Relaxed crystal structures

Ga2Al4O9 (P3c1), relaxed in r2SCAN:
{"group": "P3c1", "cell": {"a": 4.835, "c": 13.136}, "sites": [["Ga", "2a", 0, 0, 0.356], ["Ga", "2c", "2/3", "1/3", 0.6875], ["Al", "2b", "1/3", "2/3", 0.0166], ["Al", "2a", 0, 0, 0.1453], ["Al", "2c", "2/3", "1/3", 0.4821], ["Al", "2b", "1/3", "2/3", 0.8126], ["O", "6d", 0.2962, -0.0156, 0.2458], ["O", "6d", 0.9756, 0.3286, 0.5778], ["O", "6d", 0.6256, 0.6508, 0.9144]]}
